Relaxed surfaces of LiAsWO6 (P42nm)

Miller indices refer to the conventional cell with roughly a = 4.6 Å, c = 8.8 Å. A slab's termination, or an adsorbate's site, needn't be the most stable one. Unless it was free, the lattice is the bulk crystal's, which may come from another functional.

A (110) slab (8 As, 8 Li, 48 O and 8 W atoms), relaxed in r2SCAN:
72
Lattice="6.4662 0 0 0 8.6076 0 0 0 28.3185" pbc="T T F"
O 0 5.765 7.239
O 3.233 2.828 7.858
O 3.233 8.57 8.203
W 0 5.76 8.929
O 1.225 1.598 9.137
W 3.233 1.617 9.062
O 5.241 1.598 9.137
O 1.545 6.915 9.064
O 4.921 6.915 9.064
O 1.167 4.183 9.199
O 5.3 4.183 9.199
Li 0 0.088 9.409
Li 3.233 4.323 9.45
As 0 2.844 9.473
As 3.233 7.306 9.593
O 3.233 0.025 10.627
O 3.233 2.76 10.607
O 3.233 5.874 10.608
O 0 2.747 11.196
O 0 5.896 11.151
O 0 8.548 11.323
As 3.233 2.829 12.417
Li 0 4.371 12.371
As 0 7.097 12.376
O 1.93 1.568 12.513
O 4.536 1.568 12.513
O 2.063 4.224 12.513
O 4.403 4.224 12.513
Li 3.233 0.032 12.559
W 0 1.469 12.634
O 1.845 7.013 12.569
O 4.621 7.013 12.569
W 3.233 5.787 12.656
O 0 8.505 13.668
O 0 5.833 13.794
O 0 2.678 13.993
O 3.233 2.678 14.326
O 3.233 5.833 14.524
O 3.233 8.505 14.651
W 3.233 1.469 15.685
W 0 5.787 15.663
O 1.388 7.013 15.749
O 5.078 7.013 15.749
Li 0 0.032 15.759
O 1.303 1.568 15.806
O 5.163 1.568 15.806
O 1.17 4.224 15.805
O 5.296 4.224 15.805
As 0 2.829 15.901
Li 3.233 4.371 15.948
As 3.233 7.097 15.943
O 3.233 8.548 16.995
O 3.233 2.747 17.122
O 3.233 5.896 17.167
O 0 0.025 17.692
O 0 2.76 17.712
O 0 5.874 17.711
As 0 7.306 18.725
As 3.233 2.844 18.846
Li 3.233 0.088 18.91
Li 0 4.323 18.869
O 2.067 4.183 19.12
O 4.4 4.183 19.12
O 2.008 1.598 19.182
O 4.458 1.598 19.182
W 0 1.617 19.257
O 1.688 6.915 19.254
O 4.778 6.915 19.254
W 3.233 5.76 19.389
O 0 8.57 20.115
O 0 2.828 20.46
O 3.233 5.765 21.079
